Relaxed crystal structures

Tm3Rh4Ge13 (Pm-3n), relaxed in r2SCAN:
{"group": "Pm-3n", "cell": {"a": 8.913}, "sites": [["Tm", "6c", 0.25, 0, 0.5], ["Rh", "8e", 0.25, 0.25, 0.25], ["Ge", "2a", 0, 0, 0], ["Ge", "24k", 0, 0.1462, 0.3105]]}

Pr3Os4Ge13 (Pm-3n), relaxed in r2SCAN:
{"group": "Pm-3n", "cell": {"a": 9.152}, "sites": [["Pr", "6c", 0.25, 0, 0.5], ["Os", "8e", 0.25, 0.25, 0.25], ["Ge", "2a", 0, 0, 0], ["Ge", "24k", 0, 0.1443, 0.2897]]}

Ca3MgIr4Ge12 (Pm-3n), relaxed in r2SCAN:
{"group": "Pm-3n", "cell": {"a": 9.024}, "sites": [["Ca", "6c", 0.25, 0, 0.5], ["Ir", "8e", 0.25, 0.25, 0.25], ["Mg", "2a", 0, 0, 0], ["Ge", "24k", 0, 0.1505, 0.3143]]}

CaMgGe3 (Pm-3n), relaxed in r2SCAN:
{"group": "Pm-3n", "cell": {"a": 9.598}, "sites": [["Ca", "6c", 0.25, 0, 0.5], ["Mg", "8e", 0.25, 0.25, 0.25], ["Ca", "2a", 0, 0, 0], ["Ge", "24k", 0, 0.1441, 0.3552]]}

AcRhGe3 (Pm-3n), relaxed in r2SCAN:
{"group": "Pm-3n", "cell": {"a": 9.35}, "sites": [["Ac", "6c", 0.25, 0, 0.5], ["Rh", "8e", 0.25, 0.25, 0.25], ["Ac", "2a", 0, 0, 0], ["Ge", "24k", 0, 0.1573, 0.327]]}

CaPdGe3 (Pm-3n), relaxed in PBEsol:
{"group": "Pm-3n", "cell": {"a": 9.081}, "sites": [["Ca", "6c", 0.25, 0, 0.5], ["Pd", "8e", 0.25, 0.25, 0.25], ["Ca", "2a", 0, 0, 0], ["Ge", "24k", 0, 0.1513, 0.3343]]}

AcRhGe3 (I4mm), relaxed in r2SCAN:
{"group": "I4mm", "cell": {"a": 4.514, "c": 10.16}, "sites": [["Ac", "2a", 0, 0, 0], ["Rh", "2a", 0, 0, 0.344], ["Ge", "2a", 0, 0, 0.5863], ["Ge", "4b", 0, 0.5, 0.2424]]}

CaCuGe3 (Pm-3n), relaxed in r2SCAN:
{"group": "Pm-3n", "cell": {"a": 9.145}, "sites": [["Ca", "6c", 0.25, 0, 0.5], ["Cu", "8e", 0.25, 0.25, 0.25], ["Ca", "2a", 0, 0, 0], ["Ge", "24k", 0, 0.1576, 0.3348]]}
